Relaxed point defects in KNa3Al4Se6 (C2/m)

Each is one defect in a periodic cell, named by the atoms that it adds and removes. Nearby atoms may have rearranged, and its site needn't be the most stable one. Unless it was free, the lattice is the bulk crystal's, which may come from another functional.

Se in place of one Na atom (Al16K4Na11Se25, charge -3), relaxed in r2SCAN+rVV10:
56
Lattice="5.7443 -5.9565 -8.4493 5.7443 5.9565 -8.4493 8.0192 -5.9565 8.4568" pbc="T T T"
Na 10.295 -1.826 -12.605
Se 11.507 -4.003 -10.961
Se 8 -2.189 -10.778
Se 7.947 2.148 -10.708
Se 11.576 -0.349 -10.455
Al 9.363 -4.082 -9.88
Al 16.073 -4.038 -9.757
Al 12.706 -2.249 -9.717
K 9.089 -0.025 -8.439
K 12.987 -5.531 -8.285
Al 9.341 -4.04 -7.346
Al 5.699 -1.948 -7.302
Al 16.112 -4.009 -7.159
Al 12.721 -2.111 -7.149
Al 5.656 1.998 -7.117
Se 7.045 -3.865 -6.765
Se 17.095 -6.022 -6.223
Se 10.46 -2.176 -6.224
Se 6.665 -0.024 -6.154
Se 10.329 2.146 -6.227
Se 9.968 -5.942 -5.959
Se 13.981 -3.807 -5.912
Se 6.806 3.782 -5.93
Na 7.392 -5.594 -4.394
Na 7.997 -2.139 -4.44
Na 11.47 -7.854 -4.302
Na 15.088 -1.826 -4.287
Na 11.466 0.017 -4.341
Na 8.085 1.818 -4.291
Na 15.101 -5.934 -4.167
Na 11.389 -4.106 -4.197
Na 4.929 -0.703 -3.772
Se 5.582 -3.449 -3.725
Se 12.809 -5.943 -2.38
Se 9.055 -3.857 -2.367
Se 9.333 -0.052 -2.4
Se 2.388 0.028 -2.437
Se 12.557 -9.831 -2.328
Se 9.158 -8.159 -2.332
Se 12.513 -2.146 -2.35
Al 6.562 -3.861 -1.619
Al 13.782 -7.943 -1.36
Al 10.265 -2.061 -1.353
Al 13.77 -3.948 -1.265
Al 3.141 -1.894 -1.117
Se 5.459 -1.647 -0.883
K 10.228 -5.896 -0.127
K 13.76 -0.21 -0.059
Al 6.757 -3.909 0.975
Al 10.27 -2.001 1.217
Al 3.231 -1.923 1.383
Se 11.488 -7.994 2.058
Se 7.818 -5.954 2.159
Se 8.04 -2.131 2.205
Se 11.443 -3.859 2.266
Na 9.138 -4.07 4.11

Se in place of one Na atom (Al16K4Na11Se25, charge +2, atomic moments summing to 0.6 μB), relaxed in r2SCAN+rVV10:
56
Lattice="5.7443 -5.9565 -8.4493 5.7443 5.9565 -8.4493 8.0192 -5.9565 8.4568" pbc="T T T"
Na 10.322 -1.964 -12.681
Se 7.982 -2.14 -10.789
Se 7.987 2.116 -10.829
Se 11.448 -3.864 -10.661
Se 11.613 -0.01 -10.685
Al 16.126 -3.958 -9.767
Al 12.653 -1.981 -9.75
Al 9.215 -3.933 -9.72
K 9.109 -0.005 -8.455
K 12.616 -5.973 -8.413
Al 16.041 -3.998 -7.154
Al 5.712 -2.047 -7.189
Al 5.725 2.04 -7.187
Al 9.151 -3.981 -7.144
Al 12.565 -2.022 -7.135
Se 10.154 -5.974 -6.166
Se 17.078 -5.971 -6.217
Se 13.821 -3.862 -6.193
Se 10.365 2.095 -6.154
Se 6.946 -3.841 -6.122
Se 10.367 -2.118 -6.142
Se 6.942 3.821 -6.082
Se 6.56 -0.011 -6.037
Na 14.923 -1.887 -4.282
Na 11.471 -7.833 -4.226
Na 8.015 -5.962 -4.211
Na 14.93 -5.973 -4.24
Na 11.482 -4.092 -4.231
Na 4.603 -4.02 -4.232
Na 8.012 -1.893 -4.179
Se 4.594 -0.006 -4.231
Na 11.478 -0.004 -4.23
Na 8.024 1.861 -4.178
Se 2.621 -0.009 -2.426
Se 12.58 -9.812 -2.312
Se 9.126 -8.076 -2.265
Se 12.791 -5.958 -2.287
Se 9.128 -3.861 -2.286
Se 12.585 -2.112 -2.299
Se 5.711 -2.126 -2.19
Se 9.349 -0.007 -2.216
Al 13.796 -7.951 -1.309
Al 6.922 -4 -1.284
Al 13.82 -3.974 -1.309
Al 3.463 -2.058 -1.277
Al 10.375 -2.02 -1.323
K 10.331 -5.969 -0.042
K 0.077 -0.013 -0.005
Al 6.83 -3.96 1.317
Al 3.385 -2.002 1.303
Al 10.281 -1.979 1.28
Se 11.5 -8.072 2.212
Se 7.857 -5.974 2.208
Se 11.493 -3.856 2.178
Se 8.076 -2.119 2.281
Na 9.188 -4.089 4.172

Se in place of one Na atom (Al16K4Na11Se25, charge -2, atomic moments summing to 0.6 μB), relaxed in r2SCAN+rVV10:
56
Lattice="5.7443 -5.9565 -8.4493 5.7443 5.9565 -8.4493 8.0192 -5.9565 8.4568" pbc="T T T"
Na 10.273 -1.847 -12.633
Se 11.441 -3.977 -10.896
Se 7.967 -2.158 -10.787
Se 7.925 2.132 -10.767
Se 11.598 -0.278 -10.581
Al 9.259 -4.047 -9.859
Al 16.063 -4.033 -9.753
Al 12.678 -2.2 -9.737
K 9.124 0.009 -8.491
K 12.84 -5.604 -8.299
Al 9.25 -4.027 -7.317
Al 5.702 -1.986 -7.263
Al 16.099 -4.017 -7.161
Al 12.693 -2.086 -7.173
Al 5.671 2.002 -7.137
Se 6.997 -3.891 -6.529
Se 10.35 2.141 -6.263
Se 17.079 -6.019 -6.2
Se 10.437 -2.169 -6.247
Se 6.699 -0.02 -6.201
Se 10.061 -5.968 -6.084
Se 13.939 -3.814 -5.982
Se 6.824 3.781 -5.928
Na 8.17 -1.996 -4.389
Na 11.448 -7.864 -4.288
Na 7.655 -5.708 -4.325
Na 15.032 -1.837 -4.297
Na 11.462 0.009 -4.319
Na 8.06 1.8 -4.271
Na 15.018 -5.958 -4.207
Na 11.445 -4.112 -4.245
Na 4.803 -0.473 -3.956
Se 5.76 -3.153 -3.59
Se 9.161 -3.928 -2.363
Se 12.529 -2.128 -2.357
Se 9.315 -0.071 -2.355
Se 2.324 0.036 -2.421
Se 12.533 -9.834 -2.341
Se 9.127 -8.161 -2.343
Se 12.781 -5.96 -2.339
Al 6.765 -3.995 -1.551
Al 13.759 -7.966 -1.339
Al 13.761 -3.948 -1.283
Al 10.306 -2.076 -1.334
Al 3.052 -1.917 -1.149
Se 5.388 -1.772 -1.081
K 10.265 -5.958 -0.074
K 13.729 -0.147 -0.024
Al 6.814 -3.953 1.036
Al 10.287 -2.013 1.233
Al 3.218 -1.951 1.361
Se 11.502 -8.039 2.132
Se 7.824 -5.963 2.191
Se 8.042 -2.138 2.199
Se 11.464 -3.873 2.285
Na 9.116 -4.068 4.126

Se in place of one Al atom (Al15K4Na12Se25, charge -1), relaxed in r2SCAN+rVV10:
56
Lattice="5.7443 -5.9565 -8.4493 5.7443 5.9565 -8.4493 8.0192 -5.9565 8.4568" pbc="T T T"
Na 10.354 -1.8 -12.693
Se 11.466 -3.823 -10.848
Se 8.032 -2.188 -10.825
Se 11.63 0.017 -10.737
Se 7.977 2.098 -10.72
Al 9.289 -4.014 -9.778
Al 12.603 -1.992 -9.715
Al 16.051 -3.915 -9.599
K 9.191 -0.085 -8.406
Se 6.646 -2.102 -7.26
Al 9.258 -4.1 -7.214
Al 12.524 -2.054 -7.132
Al 5.771 2.275 -7.113
Al 15.974 -3.854 -7.041
Se 6.99 -4.492 -6.509
Se 10.368 -6.038 -6.16
Se 17.004 -5.926 -6.166
Se 6.887 0.485 -6.155
Se 13.688 -3.939 -6.144
Se 10.326 -2.206 -6.075
Se 10.4 2.123 -6.138
Se 7.011 4.109 -6.083
Na 4.584 -0.044 -4.473
Na 4.658 -3.984 -4.442
Na 7.892 -1.816 -4.435
Na 11.417 -0.013 -4.255
Na 14.91 -5.952 -4.155
Na 11.447 -4.183 -4.204
Na 14.87 -1.958 -4.247
Na 8.095 2.057 -4.184
Na 11.536 -7.885 -4.125
Na 8.165 -5.949 -4.148
Se 9.049 -3.779 -2.371
Se 12.466 -2.214 -2.431
Se 5.664 -2.116 -2.362
Se 2.478 -0.013 -2.34
Se 9.368 0.067 -2.3
Se 9.129 -7.995 -2.204
Se 12.586 -9.752 -2.102
Se 12.882 -6.012 -1.976
Al 6.867 -3.942 -1.296
Al 3.458 -1.99 -1.307
Al 10.294 -1.971 -1.317
Al 13.982 -8.019 -1.15
Al 13.812 -3.865 -1.206
K 13.604 -0.262 -0.186
K 6.912 -0.023 -0.076
K 10.335 -5.932 0.127
Al 6.845 -3.947 1.279
Al 3.459 -1.961 1.288
Al 10.277 -1.942 1.274
Se 7.787 -5.974 2.278
Se 11.543 -3.727 2.297
Se 8.085 -2.13 2.328
Se 11.292 -8.02 2.428
Na 9.187 -4.132 4.193

Se in place of one Al atom (Al15K4Na12Se25, charge -3), loosely relaxed in r2SCAN+rVV10:
56
Lattice="5.7443 -5.9565 -8.4493 5.7443 5.9565 -8.4493 8.0192 -5.9565 8.4568" pbc="T T T"
Na 10.438 -1.87 -12.734
Se 8.018 -2.201 -11.07
Se 11.369 -3.829 -10.654
Se 11.576 -0.009 -10.664
Se 7.968 2.026 -10.689
Al 9.108 -3.92 -9.672
Al 16.19 -3.902 -9.664
Al 12.593 -1.975 -9.675
K 5.768 -5.364 -8.348
K 8.707 -0.293 -8.332
Se 5.702 -1.944 -8.056
Al 12.582 -2.019 -7.155
Al 9.031 -3.983 -7.037
Al 16.09 -3.8 -7.042
Al 5.872 1.898 -7.032
Se 10.312 -5.991 -6.296
Se 13.725 -3.963 -6.287
Se 6.922 4.02 -6.31
Se 17.081 -5.924 -6.183
Se 10.359 2.085 -6.229
Se 10.388 -2.116 -6.119
Se 7.159 -4.07 -5.686
Se 6.922 0.318 -5.683
Na 11.429 -7.81 -4.374
Na 14.984 -5.832 -4.319
Na 4.681 -4.01 -4.332
Na 4.578 -0.106 -4.278
Na 11.37 -0.019 -4.305
Na 11.408 -4.009 -4.239
Na 7.975 -1.838 -4.207
Na 8.164 -6.065 -4.128
Na 14.661 -2.018 -4.081
Na 8.1 2.148 -4.117
Se 12.456 -9.822 -2.632
Se 12.769 -5.867 -2.595
Se 5.66 -2.154 -2.283
Se 9.129 -8 -2.173
Se 9.158 -3.861 -2.193
Se 2.438 -0.01 -2.24
Se 9.39 0.037 -2.199
Se 12.578 -2.109 -2.106
Al 13.764 -7.949 -1.789
Al 6.9 -3.988 -1.266
Al 3.429 -2.041 -1.294
Al 13.784 -4.081 -1.185
Al 10.336 -1.988 -1.196
K 6.928 -0.119 -0.066
K 10.791 -6.187 0.147
Al 3.419 -1.976 1.234
Al 6.862 -3.982 1.284
Al 10.345 -1.991 1.332
Se 7.866 -5.986 2.264
Se 11.592 -3.824 2.309
Se 8.126 -2.175 2.351
Se 11.135 -8.063 2.782
Na 9.28 -4.265 4.109

Se in place of one Al atom (Al15K4Na12Se25, charge -2, atomic moments summing to 0.6 μB), loosely relaxed in r2SCAN+rVV10:
56
Lattice="5.7443 -5.9565 -8.4493 5.7443 5.9565 -8.4493 8.0192 -5.9565 8.4568" pbc="T T T"
Na 10.453 -1.836 -12.758
Se 8.066 -2.207 -11.096
Se 11.41 -3.835 -10.724
Se 11.609 0.001 -10.7
Se 7.988 2.073 -10.724
Al 9.165 -3.933 -9.726
Al 16.122 -3.931 -9.65
Al 12.591 -1.989 -9.689
K 8.984 -0.142 -8.385
Se 6.291 -2.08 -7.855
Al 9.064 -3.965 -7.12
Al 16.05 -3.826 -7.05
Al 12.546 -2.035 -7.144
Al 5.874 1.999 -7.05
Se 10.31 -5.967 -6.238
Se 17.044 -5.923 -6.171
Se 13.721 -3.94 -6.211
Se 10.383 2.113 -6.185
Se 6.971 4.025 -6.221
Se 10.355 -2.13 -6.09
Se 7.07 -4.162 -5.876
Se 6.894 0.304 -5.827
Na 11.483 -7.818 -4.3
Na 14.936 -5.883 -4.269
Na 4.618 -3.991 -4.328
Na 7.927 -1.883 -4.297
Na 4.577 -0.068 -4.316
Na 11.407 -0.007 -4.27
Na 11.462 -4.061 -4.203
Na 14.797 -1.971 -4.174
Na 8.189 -6.04 -4.122
Na 8.083 2.076 -4.14
Se 12.498 -9.808 -2.465
Se 12.815 -5.951 -2.323
Se 9.128 -3.831 -2.264
Se 5.671 -2.13 -2.301
Se 2.448 -0.008 -2.274
Se 9.12 -8.02 -2.189
Se 12.572 -2.131 -2.202
Se 9.371 0.034 -2.249
Al 13.904 -8.023 -1.641
Al 6.895 -3.97 -1.278
Al 3.45 -2.009 -1.289
Al 13.83 -3.993 -1.179
Al 10.334 -1.978 -1.242
K 6.918 -0.067 -0.052
K 13.743 -11.643 0.031
K 10.536 -6.054 0.124
Al 6.858 -3.963 1.281
Al 3.45 -1.953 1.264
Al 10.329 -1.974 1.307
Se 7.832 -5.984 2.261
Se 11.595 -3.796 2.277
Se 8.118 -2.157 2.336
Se 11.255 -8.029 2.58
Na 9.265 -4.241 4.09

Se in place of one Al atom (Al15K4Na12Se25, charge -4, atomic moments summing to 0.3 μB), loosely relaxed in r2SCAN+rVV10:
56
Lattice="5.7443 -5.9565 -8.4493 5.7443 5.9565 -8.4493 8.0192 -5.9565 8.4568" pbc="T T T"
Na 10.414 -1.84 -12.672
Se 8.011 -2.222 -11.071
Se 7.922 2 -10.788
Se 11.355 -3.83 -10.629
Se 11.566 0.005 -10.632
Al 9.078 -3.941 -9.661
Al 16.211 -3.906 -9.667
Al 12.595 -1.971 -9.673
K 8.63 -0.272 -8.351
K 5.801 -5.464 -8.333
Se 5.659 -2.103 -8.105
Al 12.586 -2.018 -7.163
Al 16.116 -3.778 -7.057
Al 9.024 -3.995 -7.025
Al 6.11 2.056 -7.037
Se 10.281 -6.003 -6.314
Se 13.739 -3.96 -6.309
Se 17.097 -5.901 -6.182
Se 10.35 2.078 -6.24
Se 10.389 -2.116 -6.136
Se 6.961 4.139 -5.985
Se 7.166 -4.024 -5.654
Se 6.921 0.295 -5.702
Na 11.412 -7.836 -4.406
Na 14.97 -5.867 -4.362
Na 4.658 -3.983 -4.345
Na 11.413 -4.034 -4.254
Na 4.583 -0.077 -4.301
Na 11.341 -0.027 -4.33
Na 7.973 -1.811 -4.176
Na 14.646 -2.009 -4.106
Na 8.071 2.112 -4.077
Na 8.213 -5.979 -4.047
Se 12.44 -9.885 -2.672
Se 12.764 -5.96 -2.698
Se 5.599 -2.152 -2.264
Se 9.138 -7.999 -2.153
Se 9.149 -3.836 -2.173
Se 12.577 -2.103 -2.161
Se 2.419 -0.027 -2.249
Se 9.368 0.034 -2.179
Al 13.727 -7.995 -1.848
Al 6.876 -3.958 -1.259
Al 3.321 -2.105 -1.264
Al 10.369 -1.976 -1.196
Al 13.768 -4.08 -1.134
K 6.901 -0.141 -0.051
K 10.926 -6.114 0.118
Al 6.854 -3.966 1.282
Al 3.295 -2.026 1.258
Al 10.401 -1.998 1.333
Se 7.865 -5.976 2.243
Se 11.708 -3.766 2.306
Se 8.164 -2.187 2.341
Se 11.12 -8.012 2.759
Na 9.35 -4.277 4.049

One interstitial Na atom (Al40K10Na31Se60, charge +1), relaxed in r2SCAN+rVV10:
141
Lattice="4.5783 -11.913 8.4549 -4.5783 -11.913 -8.4549 12.6261 5.9565 -8.4456" pbc="T T T"
Na 8.179 -5.956 -13.752
Na 10.344 -1.836 -12.646
Na 6.629 -8.102 -12.514
Na 6.626 -3.822 -12.504
Se 8.237 -5.955 -10.873
Se 1.081 -9.8 -10.767
Se 4.745 -11.923 -10.742
Se 7.96 -9.836 -10.722
Se 4.493 -8.084 -10.696
Se 7.954 -2.08 -10.719
Al -1.125 -9.92 -9.756
Al 5.731 -9.951 -9.695
Al 9.177 -7.964 -9.742
Al 2.262 -7.949 -9.712
Al 9.18 -3.949 -9.742
K 2.32 -11.913 -8.457
K 5.783 -5.953 -8.454
K 9.18 -11.914 -8.444
K 9.184 0.001 -8.449
Al 9.168 -15.844 -7.18
Al -1.076 -13.921 -7.2
Al 5.742 -13.905 -7.166
Al 12.593 -13.847 -7.19
Al -1.08 -9.905 -7.192
Al 12.625 -9.91 -7.151
Al 2.299 -7.942 -7.154
Al 9.163 -7.935 -7.168
Al 9.164 -3.977 -7.168
Al 12.63 -2.007 -7.156
Al 12.6 1.933 -7.192
Al 5.739 -9.926 -7.138
Al 2.281 -3.954 -7.148
Al 5.729 -1.991 -7.136
Se 0.107 -15.762 -6.152
Se -3.29 -14.149 -6.174
Se 3.529 -14.028 -6.151
Se 10.388 -13.997 -6.15
Se -0.12 -11.914 -6.16
Se 10.394 -9.792 -6.173
Se -3.296 -9.677 -6.177
Se 10.185 -5.956 -6.171
Se 3.319 -5.948 -6.176
Se 10.401 -2.125 -6.172
Se 6.754 0.004 -6.158
Se 13.628 -0.015 -6.15
Se 10.391 2.078 -6.154
Se 10.143 -17.873 -6.131
Se 6.975 -15.759 -6.143
Se 6.753 -11.918 -6.149
Se 13.618 -11.902 -6.139
Se 3.518 -9.799 -6.14
Se 0.089 -8.062 -6.129
Se 6.96 -8.064 -6.141
Se 13.839 -8.061 -6.137
Se 13.847 -3.854 -6.138
Se 6.96 -3.85 -6.143
Se 3.514 -2.11 -6.125
Na 4.579 -19.754 -4.236
Na 1.166 -17.88 -4.231
Na 7.992 -17.872 -4.19
Na -2.264 -16.035 -4.204
Na 4.59 -15.993 -4.231
Na 1.212 -13.839 -4.241
Na 7.993 -13.776 -4.205
Na 4.588 -11.911 -4.222
Na 11.466 -11.877 -4.215
Na 1.204 -9.993 -4.232
Na 8.037 -10.024 -4.221
Na 4.6 -7.83 -4.235
Na 11.465 -7.84 -4.233
Na 8.036 -5.957 -4.221
Na 1.172 -5.942 -4.228
Na 4.606 -4.079 -4.219
Na 11.479 -4.072 -4.22
Na 8.037 -1.888 -4.234
Na 4.6 0.002 -4.232
Na 11.478 -0.041 -4.219
Na 7.993 1.86 -4.204
Na -1.81 -11.928 -3.9
Se 2.219 -19.983 -2.296
Se -1.002 -17.878 -2.297
Se 5.851 -17.87 -2.277
Se 2.238 -15.777 -2.307
Se -1.211 -14.09 -2.256
Se 5.643 -14.019 -2.306
Se 2.42 -11.91 -2.296
Se 9.316 -11.901 -2.284
Se 5.66 -9.804 -2.314
Se 12.547 -9.799 -2.3
Se -1.213 -9.738 -2.266
Se 2.241 -8.051 -2.31
Se 9.106 -8.067 -2.308
Se 5.882 -5.955 -2.291
Se 12.755 -5.957 -2.274
Se -0.997 -5.946 -2.297
Se 2.227 -3.844 -2.3
Se 9.113 -3.848 -2.314
Se 5.677 -2.11 -2.311
Se 12.552 -2.111 -2.297
Se 2.453 -0.001 -2.301
Se 9.057 -15.739 -2.24
Al -0.001 -19.868 -1.306
Al 0.048 -15.926 -1.263
Al 6.825 -15.867 -1.253
Al 3.431 -13.906 -1.284
Al 3.448 -9.917 -1.288
Al 10.327 -9.906 -1.278
Al 6.886 -7.956 -1.291
Al 13.765 -7.95 -1.291
Al 0.05 -7.904 -1.268
Al 0.006 -3.958 -1.307
Al 6.9 -3.966 -1.291
Al 13.769 -3.965 -1.293
Al 3.466 -1.996 -1.307
Al 10.331 -2.007 -1.28
Al 10.301 -13.874 -1.237
K 3.432 -17.866 0.017
K 0.021 -11.91 0.016
K 6.877 -11.911 0.003
K 3.46 -5.963 0
K 10.307 -5.96 0
Al 3.43 -13.906 1.286
Al 3.437 -9.922 1.281
Al 10.31 -9.92 1.29
Al 6.878 -7.958 1.278
Al 13.744 -7.986 1.277
Al 6.898 -3.973 1.276
Se 4.645 -15.758 2.322
Se 4.445 -11.916 2.284
Se 8.1 -9.806 2.309
Se 4.663 -8.072 2.303
Se 11.552 -8.071 2.314
Se 7.893 -5.966 2.288
Na 2.289 -15.974 4.22
Na 5.722 -13.795 4.219
Na 2.282 -11.917 4.214
Na 5.738 -10.035 4.214
Na 2.296 -7.849 4.209
Se 3.351 -14.027 6.134
Se 3.353 -9.8 6.126
K 4.577 -11.915 8.3

One Na vacancy (Al40K10Na29Se60, charge -1), relaxed in r2SCAN+rVV10:
139
Lattice="4.5783 -11.913 8.4549 -4.5783 -11.913 -8.4549 12.6261 5.9565 -8.4456" pbc="T T T"
Se 9.269 -8.07 -14.594
Se 9.257 -3.845 -14.608
Na 6.893 -7.823 -12.68
Na 10.325 -5.941 -12.68
Na 6.894 -4.007 -12.674
Na 10.233 -1.844 -12.668
Se 1.079 -9.799 -10.755
Se 7.96 -9.793 -10.756
Se 4.523 -8.067 -10.751
Se 8.174 -5.949 -10.751
Se 4.744 -11.914 -10.728
Se 7.981 -2.108 -10.742
Al 5.755 -13.914 -9.728
Al -1.139 -9.914 -9.734
Al 5.752 -9.912 -9.726
Al 2.309 -7.952 -9.731
Al 9.186 -7.931 -9.737
Al 9.167 -3.947 -9.727
K 12.608 -5.961 -8.451
K 9.165 0 -8.458
K 2.303 -11.911 -8.448
K 9.205 -11.91 -8.436
K 5.764 -5.952 -8.443
Al 9.203 -15.858 -7.168
Al -1.147 -13.909 -7.17
Al 5.749 -13.91 -7.159
Al -1.156 -9.909 -7.164
Al 5.748 -9.916 -7.157
Al 2.285 -7.957 -7.162
Al 9.206 -7.965 -7.169
Al 2.291 -3.955 -7.165
Al 9.186 -3.98 -7.158
Al 5.751 -2 -7.175
Al 12.619 -2 -7.168
Al 12.615 2 -7.166
Al 12.595 -13.879 -7.149
Al 12.598 -9.947 -7.149
Se 10.389 -14.022 -6.152
Se -0.139 -11.913 -6.168
Se 6.745 -11.914 -6.16
Se 13.642 -11.915 -6.201
Se 10.391 -9.803 -6.153
Se 13.84 -8.07 -6.156
Se 3.3 -5.96 -6.165
Se 13.627 0.001 -6.166
Se 10.195 -17.862 -6.145
Se 0.083 -15.757 -6.149
Se 6.976 -15.747 -6.136
Se 3.524 -14.026 -6.144
Se 3.524 -9.801 -6.145
Se 0.078 -8.073 -6.133
Se 6.977 -8.077 -6.137
Se 10.198 -5.962 -6.144
Se 6.971 -3.848 -6.126
Se 13.848 -3.846 -6.144
Se 3.531 -2.12 -6.136
Se 10.411 -2.118 -6.138
Se 6.743 0.002 -6.145
Se 10.406 2.117 -6.138
Na 4.592 -19.75 -4.226
Na 1.156 -17.87 -4.227
Na 8.047 -17.85 -4.217
Na -2.287 -15.99 -4.222
Na 4.61 -15.981 -4.219
Na 1.144 -13.789 -4.228
Na 8.138 -13.753 -4.226
Na 4.606 -11.912 -4.22
Na 8.142 -10.069 -4.23
Na 14.814 -10.075 -4.214
Na 1.149 -10.031 -4.214
Na 11.477 -7.901 -4.219
Na 4.602 -7.838 -4.238
Na 1.14 -5.957 -4.226
Na 8.048 -5.975 -4.218
Na 14.905 -5.975 -4.225
Na 4.6 -4.08 -4.224
Na 11.483 -4.086 -4.216
Na 8.033 -1.879 -4.227
Na 4.587 -0.001 -4.225
Na 11.476 0 -4.217
Na 8.034 1.882 -4.21
Se 2.215 -19.987 -2.309
Se -0.998 -17.871 -2.303
Se 5.884 -17.87 -2.285
Se 9.111 -15.756 -2.283
Se 2.214 -15.75 -2.315
Se -1.225 -14.021 -2.324
Se 5.666 -14.025 -2.309
Se 2.444 -11.91 -2.283
Se -1.23 -9.793 -2.314
Se 5.666 -9.797 -2.317
Se 12.561 -9.803 -2.289
Se 2.223 -8.069 -2.305
Se 9.113 -8.067 -2.287
Se -1 -5.956 -2.288
Se 5.885 -5.957 -2.282
Se 12.755 -5.963 -2.295
Se 2.22 -3.843 -2.305
Se 9.103 -3.844 -2.303
Se 5.662 -2.113 -2.302
Se 12.543 -2.116 -2.299
Se 2.435 -0.004 -2.284
Se 9.307 -11.911 -2.239
Al -0.007 -19.872 -1.273
Al -0.005 -15.869 -1.275
Al 6.897 -15.866 -1.281
Al 3.453 -13.916 -1.285
Al 10.352 -13.878 -1.291
Al 3.46 -9.913 -1.287
Al 10.354 -9.946 -1.292
Al -0.003 -7.954 -1.292
Al 6.9 -7.961 -1.285
Al 13.747 -7.967 -1.272
Al -0.005 -3.959 -1.29
Al 6.892 -3.961 -1.281
Al 13.765 -3.98 -1.281
Al 3.445 -1.998 -1.283
K 3.437 -17.868 0.001
K 6.886 -11.915 0.004
K 3.441 -5.959 -0.001
K 10.348 -5.961 0.011
K 17.179 -5.952 0.004
Al 3.427 -13.917 1.286
Al 3.436 -9.918 1.282
Al 10.329 -9.911 1.279
Al 6.883 -7.955 1.285
Al 13.762 -7.932 1.297
Al 6.878 -3.959 1.288
Se 4.658 -15.758 2.315
Se 4.44 -11.913 2.289
Se 8.108 -9.795 2.315
Se 4.665 -8.071 2.306
Se 11.55 -8.067 2.333
Se 7.889 -5.953 2.29
Na 5.717 -13.801 4.221
Na 5.73 -10.035 4.234
Na 2.285 -7.837 4.221
Se 3.348 -14.035 6.14
Se 3.351 -9.802 6.128

One K vacancy (Al40K9Na30Se60, charge -1), relaxed in r2SCAN+rVV10:
139
Lattice="4.5783 -11.913 8.4549 -4.5783 -11.913 -8.4549 12.6261 5.9565 -8.4456" pbc="T T T"
Se 9.266 -8.064 -14.567
Se 9.264 -3.853 -14.569
Na 6.903 -7.83 -12.696
Na 10.319 -5.958 -12.692
Na 6.914 -4.089 -12.695
Na 10.329 -1.891 -12.676
Se 1.075 -9.801 -10.753
Se 4.736 -11.912 -10.73
Se 7.964 -9.799 -10.741
Se 4.526 -8.068 -10.748
Se 8.18 -5.959 -10.724
Se 7.966 -2.114 -10.743
Al 5.757 -13.911 -9.733
Al -1.169 -9.94 -9.736
Al 5.748 -9.918 -9.727
Al 2.302 -7.961 -9.737
Al 9.194 -7.952 -9.726
Al 9.19 -3.965 -9.725
K 2.279 -11.917 -8.45
K 9.203 -11.943 -8.445
K 5.744 -5.959 -8.447
K 9.201 0.029 -8.443
Al 9.219 -15.9 -7.168
Al 12.63 -13.954 -7.166
Al -1.183 -13.893 -7.169
Al 5.744 -13.917 -7.164
Al -1.184 -9.933 -7.169
Al 5.734 -9.92 -7.159
Al 12.625 -9.928 -7.163
Al 2.286 -7.955 -7.165
Al 9.184 -7.955 -7.159
Al 2.295 -3.959 -7.172
Al 9.18 -3.958 -7.157
Al 5.733 -1.992 -7.161
Al 12.621 -1.986 -7.16
Al 12.623 2.04 -7.159
Se 10.21 -17.871 -6.153
Se 6.975 -15.756 -6.15
Se 0.084 -15.75 -6.152
Se -0.133 -11.913 -6.161
Se 6.747 -11.912 -6.157
Se 13.625 -11.918 -6.161
Se 13.846 -8.066 -6.151
Se 3.303 -5.955 -6.165
Se 10.188 -5.957 -6.151
Se 6.74 -0.001 -6.156
Se 13.621 0.004 -6.16
Se 3.526 -14.027 -6.144
Se 10.41 -14.028 -6.136
Se 3.52 -9.803 -6.138
Se 10.405 -9.802 -6.138
Se 0.081 -8.076 -6.148
Se 6.966 -8.071 -6.137
Se 6.959 -3.845 -6.14
Se 13.842 -3.849 -6.149
Se 3.516 -2.111 -6.146
Se 10.403 -2.115 -6.133
Se 10.402 2.111 -6.131
Na 4.598 -19.76 -4.235
Na 1.148 -17.871 -4.233
Na 8.049 -17.868 -4.238
Na -2.288 -15.984 -4.229
Na 4.609 -15.995 -4.234
Na 1.14 -13.795 -4.238
Na 8.045 -13.805 -4.234
Na 4.589 -11.918 -4.227
Na 11.484 -11.917 -4.218
Na 1.137 -10.028 -4.225
Na 8.04 -10.035 -4.214
Na 4.585 -7.836 -4.233
Na 11.488 -7.844 -4.223
Na 1.142 -5.953 -4.228
Na 8.036 -5.952 -4.22
Na 4.579 -4.064 -4.213
Na 11.487 -4.074 -4.207
Na 8.015 -1.876 -4.214
Na 14.912 -1.887 -4.219
Na 4.576 -0.002 -4.209
Na 11.477 0.001 -4.213
Na 8.028 1.89 -4.212
Se 2.223 -19.981 -2.317
Se -0.996 -17.875 -2.288
Se 5.886 -17.869 -2.291
Se 2.222 -15.756 -2.314
Se 9.109 -15.759 -2.3
Se -1.218 -14.022 -2.298
Se 5.665 -14.026 -2.307
Se 2.437 -11.913 -2.295
Se 9.322 -11.915 -2.282
Se -1.221 -9.805 -2.296
Se 5.659 -9.799 -2.31
Se 12.544 -9.795 -2.298
Se 2.22 -8.069 -2.31
Se 9.105 -8.067 -2.309
Se -1 -5.953 -2.286
Se 5.877 -5.958 -2.29
Se 12.759 -5.959 -2.285
Se 2.214 -3.842 -2.311
Se 9.099 -3.842 -2.303
Se 5.65 -2.114 -2.297
Se 12.541 -2.119 -2.294
Se 2.415 0.001 -2.294
Al 0.003 -19.911 -1.288
Al 0.003 -15.885 -1.288
Al 6.892 -15.877 -1.285
Al 3.445 -13.912 -1.291
Al 10.329 -13.911 -1.275
Al 3.442 -9.915 -1.288
Al 10.339 -9.915 -1.281
Al 0 -7.943 -1.284
Al 6.891 -7.95 -1.288
Al 13.809 -7.939 -1.277
Al 6.881 -3.953 -1.283
Al 13.807 -3.978 -1.278
Al -0.006 -3.917 -1.282
Al 3.406 -1.97 -1.279
K 3.425 -17.899 -0.004
K -0.001 -11.914 -0.001
K 6.881 -11.911 0
K 10.347 -5.954 0.003
K 3.422 -5.928 -0.002
Al 3.435 -13.906 1.278
Al 3.431 -9.919 1.279
Al 10.323 -9.909 1.29
Al 6.877 -7.952 1.28
Al 13.793 -7.929 1.289
Al 6.869 -3.959 1.286
Se 4.659 -15.757 2.297
Se 4.445 -11.912 2.277
Se 8.099 -9.802 2.302
Se 4.661 -8.072 2.293
Se 11.55 -8.069 2.307
Se 7.889 -5.958 2.282
Na 2.295 -15.98 4.229
Na 5.711 -13.782 4.249
Na 2.306 -11.913 4.245
Na 5.722 -10.042 4.247
Se 3.362 -14.017 6.122
Se 3.358 -9.806 6.12
